Relaxed surfaces of GaCrO3 (C2/c)

Miller indices refer to the conventional cell with roughly a = 9.5 Å, b = 8.7 Å, c = 5.2 Å, beta = 99.2°. A slab's termination, or an adsorbate's site, needn't be the most stable one. Unless it was free, the lattice is the bulk crystal's, which may come from another functional.

A (100) slab (8 Cr, 8 Ga and 24 O atoms), relaxed in RPBE with the first 16 atoms held:
40
Lattice="5.2569 0 0 0 8.8679 0 0 0 22.646" pbc="T T F"
O 2.247 2.278 9.972
O 4.811 3.633 9.991
O 2.183 5.235 9.991
O 4.875 6.59 9.972
O 4.784 0.753 10.19
O 2.155 8.115 10.19
Ga 1.326 0.851 10.726
Ga 3.955 8.017 10.726
Ga 4.719 3.583 11.92
Ga 2.09 5.285 11.92
O 1.261 3.681 12.456
O 3.89 5.187 12.456
O 1.234 0.801 12.655
O 3.799 2.156 12.674
O 1.17 6.712 12.674
O 3.862 8.067 12.655
O 3.206 0.781 7.519
O 0.578 8.087 7.519
Ga 1.382 0.887 7.65
Ga 4.01 7.981 7.65
O 0.379 2.355 7.801
O 3.007 6.513 7.801
O 3.057 3.648 7.965
O 0.429 5.22 7.965
Cr 3.938 2.218 8.906
Cr 1.351 3.738 8.89
Cr 3.98 5.13 8.89
Cr 1.309 6.649 8.906
Cr 2.107 2.215 13.74
Cr 4.736 6.652 13.74
Cr 4.694 0.696 13.756
Cr 2.065 8.172 13.756
O 2.988 0.786 14.681
O 0.359 8.082 14.681
O 0.41 2.079 14.845
O 3.038 6.789 14.845
Ga 4.663 3.547 14.996
Ga 2.035 5.321 14.996
O 2.839 3.653 15.127
O 0.21 5.215 15.127

A (100) slab (8 Cr, 8 Ga and 24 O atoms), relaxed in RPBE with the first 22 atoms held:
40
Lattice="5.2569 0 0 0 8.8679 0 0 0 22.646" pbc="T T F"
O 3.206 0.781 6.269
O 0.578 8.087 6.269
Ga 1.382 0.887 6.4
Ga 4.01 7.981 6.4
O 0.379 2.355 6.551
O 3.007 6.513 6.551
O 3.057 3.648 6.715
O 0.429 5.22 6.715
Cr 1.351 3.738 7.64
Cr 3.98 5.13 7.64
Cr 3.938 2.218 7.656
Cr 1.309 6.649 7.656
O 2.247 2.278 8.722
O 4.811 3.633 8.741
O 2.183 5.235 8.741
O 4.875 6.59 8.722
O 4.784 0.753 8.94
O 2.155 8.115 8.94
Ga 1.326 0.851 9.476
Ga 3.955 8.017 9.476
Ga 4.719 3.583 10.67
Ga 2.09 5.285 10.67
O 1.225 3.707 11.302
O 3.854 5.161 11.302
O 1.239 0.805 11.386
O 3.868 8.063 11.386
O 3.848 2.311 11.658
O 1.219 6.557 11.658
Cr 4.693 0.694 12.553
Cr 2.059 2.229 12.569
Cr 4.688 6.639 12.569
Cr 2.064 8.174 12.553
O 2.973 0.779 13.461
O 0.344 8.088 13.461
O 0.391 2.054 13.662
Ga 4.58 3.516 13.671
Ga 1.952 5.352 13.671
O 3.02 6.814 13.662
O 2.757 3.678 13.894
O 0.129 5.19 13.894

A (100) slab with O added as an adsorbate (8 Cr, 8 Ga and 25 O atoms), relaxed in RPBE with the first 22 atoms held:
41
Lattice="5.2569 0 0 0 8.8679 0 0 0 22.646" pbc="T T F"
O 3.206 0.781 6.269
O 0.578 8.087 6.269
Ga 1.382 0.887 6.4
Ga 4.01 7.981 6.4
O 0.379 2.355 6.551
O 3.007 6.513 6.551
O 3.057 3.648 6.715
O 0.429 5.22 6.715
Cr 1.351 3.738 7.64
Cr 3.98 5.13 7.64
Cr 3.938 2.218 7.656
Cr 1.309 6.649 7.656
O 2.247 2.278 8.722
O 4.811 3.633 8.741
O 2.183 5.235 8.741
O 4.875 6.59 8.722
O 4.784 0.753 8.94
O 2.155 8.115 8.94
Ga 1.326 0.851 9.476
Ga 3.955 8.017 9.476
Ga 4.719 3.583 10.67
Ga 2.09 5.285 10.67
O 1.231 3.716 11.275
O 3.858 5.179 11.299
O 1.229 0.82 11.385
O 3.781 2.188 11.42
O 3.869 8.065 11.39
O 1.251 6.494 11.783
Cr 4.67 0.724 12.485
Cr 2.134 2.277 12.487
Cr 4.662 6.663 12.617
Cr 2.065 8.214 12.576
O 2.979 0.839 13.429
O 0.33 8.16 13.449
O 0.341 2.2 13.464
Ga 1.919 5.429 13.582
O 3.025 6.88 13.706
O 2.763 3.763 13.813
O 0.123 5.317 14.015
Ga 4.532 3.701 14.306
O 0.206 2.302 15.061

A (100) slab with O added as an adsorbate (8 Cr, 8 Ga and 25 O atoms), relaxed in RPBE with the first 22 atoms held:
41
Lattice="5.2569 0 0 0 8.8679 0 0 0 22.646" pbc="T T F"
O 3.206 0.781 6.269
O 0.578 8.087 6.269
Ga 1.382 0.887 6.4
Ga 4.01 7.981 6.4
O 0.379 2.355 6.551
O 3.007 6.513 6.551
O 3.057 3.648 6.715
O 0.429 5.22 6.715
Cr 1.351 3.738 7.64
Cr 3.98 5.13 7.64
Cr 3.938 2.218 7.656
Cr 1.309 6.649 7.656
O 2.247 2.278 8.722
O 4.811 3.633 8.741
O 2.183 5.235 8.741
O 4.875 6.59 8.722
O 4.784 0.753 8.94
O 2.155 8.115 8.94
Ga 1.326 0.851 9.476
Ga 3.955 8.017 9.476
Ga 4.719 3.583 10.67
Ga 2.09 5.285 10.67
O 1.223 3.713 11.268
O 3.871 5.163 11.269
O 1.25 0.76 11.415
O 3.911 8.036 11.373
O 3.788 2.237 11.474
O 1.29 6.514 11.827
Cr 4.668 0.76 12.475
Cr 2.059 2.263 12.504
Cr 4.667 6.564 12.559
Cr 2.243 8.183 12.685
O 3.027 0.906 13.459
O 0.357 2.103 13.578
Ga 1.897 5.419 13.663
O 3.14 6.733 13.684
O 5.103 8.115 13.68
Ga 4.546 3.534 13.812
O 2.725 3.716 13.821
O 0.098 5.186 13.964
O 1.155 8.004 14.225

A (100) slab with CO added as an adsorbate (1 C, 8 Cr, 8 Ga and 25 O atoms), relaxed in RPBE with the first 22 atoms held:
42
Lattice="5.2569 0 0 0 8.8679 0 0 0 22.646" pbc="T T F"
O 3.206 0.781 6.269
O 0.578 8.087 6.269
Ga 1.382 0.887 6.4
Ga 4.01 7.981 6.4
O 0.379 2.355 6.551
O 3.007 6.513 6.551
O 3.057 3.648 6.715
O 0.429 5.22 6.715
Cr 1.351 3.738 7.64
Cr 3.98 5.13 7.64
Cr 3.938 2.218 7.656
Cr 1.309 6.649 7.656
O 2.247 2.278 8.722
O 4.811 3.633 8.741
O 2.183 5.235 8.741
O 4.875 6.59 8.722
O 4.784 0.753 8.94
O 2.155 8.115 8.94
Ga 1.326 0.851 9.476
Ga 3.955 8.017 9.476
Ga 4.719 3.583 10.67
Ga 2.09 5.285 10.67
O 1.228 3.694 11.317
O 3.853 5.146 11.278
O 1.252 0.802 11.396
O 3.862 8.055 11.38
O 1.155 6.652 11.462
O 3.898 2.365 11.783
Cr 4.714 6.591 12.499
Cr 2.056 8.116 12.498
Cr 4.71 0.643 12.586
Cr 2.057 2.19 12.623
O 2.976 0.709 13.467
O 0.354 8.016 13.453
Ga 4.585 3.44 13.567
O 2.993 6.72 13.567
O 0.418 1.982 13.72
O 0.142 5.124 13.817
O 2.786 3.594 14.008
Ga 1.981 5.265 13.952
C 2.033 6.036 16.222
O 2.128 6.685 17.149
